Relaxed structures: MgAl2S4 on HfNCl

In the stack, the two sheets are strained by up to about 3% to share a cell.

The stack (Al14Cl14Hf14Mg7N14S28), relaxed in r2SCAN+rVV10:
91
Lattice="9.5811 0 0 -4.7906 8.2975 0 0 0 32.6557" pbc="T T F"
Cl 2.053 0.396 7.044
Cl 8.212 1.581 7.044
Cl 4.79 2.766 7.043
Cl 1.37 3.95 7.044
Cl -2.055 5.137 7.044
Cl 4.106 6.322 7.044
Cl 0.685 7.509 7.044
Hf 0 0.001 8.826
Hf 6.159 1.186 8.826
Hf 2.738 2.371 8.826
Hf -0.685 3.556 8.825
Hf 5.474 4.742 8.826
Hf 2.053 5.928 8.825
Hf -1.369 7.113 8.825
N 4.107 0.79 9.256
N 0.685 1.976 9.256
N 6.843 3.162 9.256
N 3.421 4.347 9.256
N 0 5.532 9.254
N -3.422 6.717 9.256
N 2.738 7.904 9.256
N 0.001 0.001 10.959
N 6.159 1.187 10.96
N 2.739 2.37 10.959
N -0.685 3.556 10.959
N 5.474 4.742 10.959
N 2.053 5.929 10.958
N -1.37 7.112 10.959
Hf 4.106 0.79 11.391
Hf 0.685 1.976 11.388
Hf 6.843 3.162 11.39
Hf 3.421 4.347 11.389
Hf 0 5.532 11.387
Hf -3.422 6.717 11.389
Hf 2.738 7.904 11.39
Cl 2.056 0.395 13.177
Cl 8.216 1.579 13.174
Cl 4.792 2.768 13.178
Cl 1.376 3.954 13.158
Cl -2.058 5.127 13.168
Cl 4.103 6.328 13.174
Cl 0.676 7.512 13.169
S 0.311 0.17 16.63
S 3.732 1.355 16.629
S 7.151 2.545 16.63
S 0.992 3.726 16.649
S 4.416 4.908 16.631
S -1.742 6.102 16.638
S 1.683 7.281 16.638
Al 5.785 0.962 17.614
Al -0.379 2.143 17.615
Al 3.05 3.329 17.618
Al 6.468 4.517 17.615
Al 0.309 5.705 17.618
Al 3.735 6.886 17.615
Al -2.427 8.076 17.614
S 5.788 0.957 19.762
S -0.378 2.146 19.762
S 3.057 3.327 19.765
S 6.47 4.516 19.763
S 0.312 5.707 19.766
S 3.728 6.882 19.763
S -2.431 8.069 19.761
Mg 0.295 0.168 21.14
Mg 3.733 1.336 21.141
Mg 1.003 3.731 21.138
Mg 7.143 2.541 21.159
Mg 4.421 4.914 21.162
Mg -1.741 6.09 21.156
Mg 1.678 7.279 21.175
S 1.677 1.751 22.547
S 7.836 0.566 22.555
S 5.095 2.933 22.554
S -1.055 4.114 22.551
S 2.365 5.304 22.555
S 5.785 6.496 22.554
S -0.376 7.677 22.556
Al 7.839 0.565 24.705
Al 1.679 1.752 24.697
Al 5.101 2.936 24.703
Al -1.058 4.122 24.701
Al 2.363 5.307 24.705
Al 5.786 6.492 24.703
Al -0.375 7.679 24.706
S 0.313 0.171 25.685
S 3.731 1.357 25.685
S 7.154 2.541 25.686
S 0.995 3.727 25.685
S 4.417 4.912 25.685
S -1.741 6.096 25.685
S 1.677 7.282 25.686
